Relaxed crystal structures

Y7FeAl24O48 (C2), relaxed in r2SCAN:
{"group": "C2", "cell": {"a": 10.44, "b": 17.054, "c": 9.96, "beta": 107.07}, "sites": [["Y", "2a", 0, 0, 0], ["Y", "2a", 0, 0.4998, 0], ["Y", "2b", 0, 0.4339, 0.5], ["Y", "4c", 0.2484, 0.2491, 0.5016], ["Y", "4c", 0.2495, 0.6833, 0.9976], ["Fe", "2b", 0, 0.95, 0.5], ["Al", "2a", 0, 0.2984, 0], ["Al", "2a", 0, 0.7981, 0], ["Al", "2b", 0, 0.1359, 0.5], ["Al", "2b", 0, 0.637, 0.5], ["Al", "4c", 0.0853, 0.794, 0.7087], ["Al", "4c", 0.0863, 0.2931, 0.7147], ["Al", "4c", 0.0896, 0.142, 0.2146], ["Al", "4c", 0.0903, 0.6429, 0.213], ["Al", "4c", 0.1582, 0.8898, 0.2887], ["Al", "4c", 0.159, 0.04, 0.7873], ["Al", "4c", 0.1592, 0.5403, 0.7864], ["Al", "4c", 0.1707, 0.3938, 0.2901], ["Al", "4c", 0.249, 0.0475, 0.5012], ["Al", "4c", 0.2494, 0.8848, 0], ["O", "4c", 0.0733, 0.1088, 0.8606], ["O", "4c", 0.073, 0.609, 0.859], ["O", "4c", 0.0794, 0.3247, 0.3586], ["O", "4c", 0.0842, 0.8119, 0.3504], ["O", "4c", 0.1073, 0.2076, 0.6261], ["O", "4c", 0.1096, 0.2265, 0.1261], ["O", "4c", 0.1113, 0.7254, 0.1194], ["O", "4c", 0.1128, 0.0467, 0.6017], ["O", "4c", 0.1134, 0.7084, 0.6245], ["O", "4c", 0.1167, 0.8857, 0.1036], ["O", "4c", 0.1193, 0.3857, 0.1048], ["O", "4c", 0.1198, 0.547, 0.6022], ["O", "4c", 0.1273, 0.9713, 0.3845], ["O", "4c", 0.1329, 0.133, 0.3994], ["O", "4c", 0.133, 0.298, 0.8991], ["O", "4c", 0.1334, 0.635, 0.3976], ["O", "4c", 0.1335, 0.7986, 0.8952], ["O", "4c", 0.1387, 0.4562, 0.8756], ["O", "4c", 0.1395, 0.9566, 0.8779], ["O", "4c", 0.141, 0.4774, 0.3759], ["O", "4c", 0.1587, 0.8688, 0.6317], ["O", "4c", 0.1734, 0.3622, 0.6417], ["O", "4c", 0.1766, 0.0727, 0.1436], ["O", "4c", 0.1776, 0.5734, 0.1421]]}
